Relaxed structures: AlOCl on Mo0.75W0.25Se2

In the stack, the two sheets are strained by up to about 3% to share a cell.

The stack (Al26Cl26Mo12O26Se32W4), relaxed in r2SCAN+rVV10:
126
Lattice="11.3657 0 0 0.011 13.1413 0 0 0 25.7905" pbc="T T F"
Se 3.789 0 6.994
Se 9.471 0 6.991
Se 0.948 1.644 6.993
Se 6.631 1.642 6.993
Se 3.791 3.284 6.991
Se 9.474 3.286 6.993
Se 0.951 4.927 6.992
Se 6.634 4.928 6.993
Se 3.795 6.57 6.992
Se 9.476 6.571 6.992
Se 0.954 8.214 6.991
Se 6.637 8.214 6.994
Se 3.797 9.856 6.991
Se 9.479 9.856 6.993
Se 0.957 11.498 6.991
Se 6.639 11.498 6.994
W 5.683 -0.001 8.664
Mo 11.361 0.002 8.659
Mo 2.845 1.646 8.662
Mo 8.528 1.64 8.661
W 0.003 3.286 8.663
Mo 5.681 3.285 8.662
Mo 2.849 4.922 8.66
Mo 8.531 4.934 8.663
W 5.689 6.571 8.663
Mo 11.366 6.57 8.661
Mo 2.852 8.218 8.659
Mo 8.534 8.21 8.664
W 0.008 9.857 8.658
Mo 5.686 9.856 8.665
Mo 2.854 11.494 8.662
Mo 8.536 11.504 8.662
Se 9.471 0.004 10.329
Se 0.947 1.643 10.333
Se 6.632 1.642 10.332
Se 3.793 3.282 10.332
Se 9.472 3.288 10.333
Se 0.955 4.926 10.33
Se 6.632 4.928 10.334
Se 3.792 6.567 10.327
Se 9.479 6.572 10.337
Se 0.955 8.214 10.322
Se 6.636 8.213 10.338
Se 3.793 9.854 10.336
Se 9.483 9.858 10.33
Se 0.953 11.499 10.326
Se 6.641 11.499 10.336
Se 3.8 13.14 10.335
Cl 5.993 0.169 13.804
Cl 2.498 1.182 13.806
Cl 10.366 2.189 13.807
Cl 6.869 3.203 13.804
Cl 3.371 4.218 13.809
Cl 11.239 5.225 13.808
Cl 7.745 6.236 13.805
Cl 4.253 7.249 13.811
Cl 0.754 8.258 13.815
Cl 8.62 9.266 13.809
Cl 5.13 10.28 13.806
Cl 1.636 11.288 13.812
Cl 9.5 12.295 13.81
Al 9.928 0.675 15.48
Al 6.431 1.686 15.477
Al 2.935 2.696 15.479
Al 10.804 3.709 15.479
Al 7.308 4.719 15.478
Al 3.812 5.73 15.48
Al 0.315 6.741 15.48
Al 8.184 7.751 15.478
Al 4.689 8.763 15.479
Al 1.192 9.773 15.481
Al 9.061 10.784 15.48
Al 5.566 11.795 15.478
Al 2.07 12.805 15.479
O 0.31 0.17 15.912
O 8.179 1.181 15.912
O 4.683 2.192 15.912
O 1.187 3.203 15.912
O 9.056 4.213 15.912
O 5.56 5.225 15.913
O 2.064 6.235 15.913
O 9.933 7.246 15.912
O 6.437 8.257 15.914
O 2.94 9.268 15.913
O 10.81 10.279 15.913
O 7.314 11.29 15.913
O 3.818 12.301 15.912
O 5.993 0.17 16.678
O 2.496 1.18 16.678
O 10.366 2.192 16.678
O 6.869 3.203 16.677
O 3.373 4.213 16.679
O 11.242 5.224 16.679
O 7.747 6.235 16.678
O 4.25 7.246 16.679
O 0.754 8.257 16.68
O 8.623 9.268 16.678
O 5.127 10.279 16.678
O 1.63 11.29 16.68
O 9.5 12.301 16.679
Al 4.245 0.676 17.111
Al 0.748 1.686 17.112
Al 8.617 2.697 17.111
Al 5.121 3.709 17.113
Al 1.625 4.719 17.112
Al 9.495 5.73 17.112
Al 5.998 6.741 17.113
Al 2.502 7.752 17.112
Al 10.371 8.762 17.111
Al 6.875 9.773 17.113
Al 3.379 10.784 17.112
Al 11.248 11.795 17.112
Al 7.752 12.805 17.113
Cl 0.311 0.169 18.782
Cl 8.18 1.181 18.782
Cl 4.683 2.192 18.782
Cl 1.187 3.203 18.782
Cl 9.054 4.212 18.782
Cl 5.56 5.224 18.783
Cl 2.063 6.236 18.782
Cl 9.933 7.245 18.783
Cl 6.439 8.257 18.783
Cl 2.941 9.269 18.782
Cl 10.81 10.278 18.782
Cl 7.314 11.29 18.783
Cl 3.817 12.301 18.782
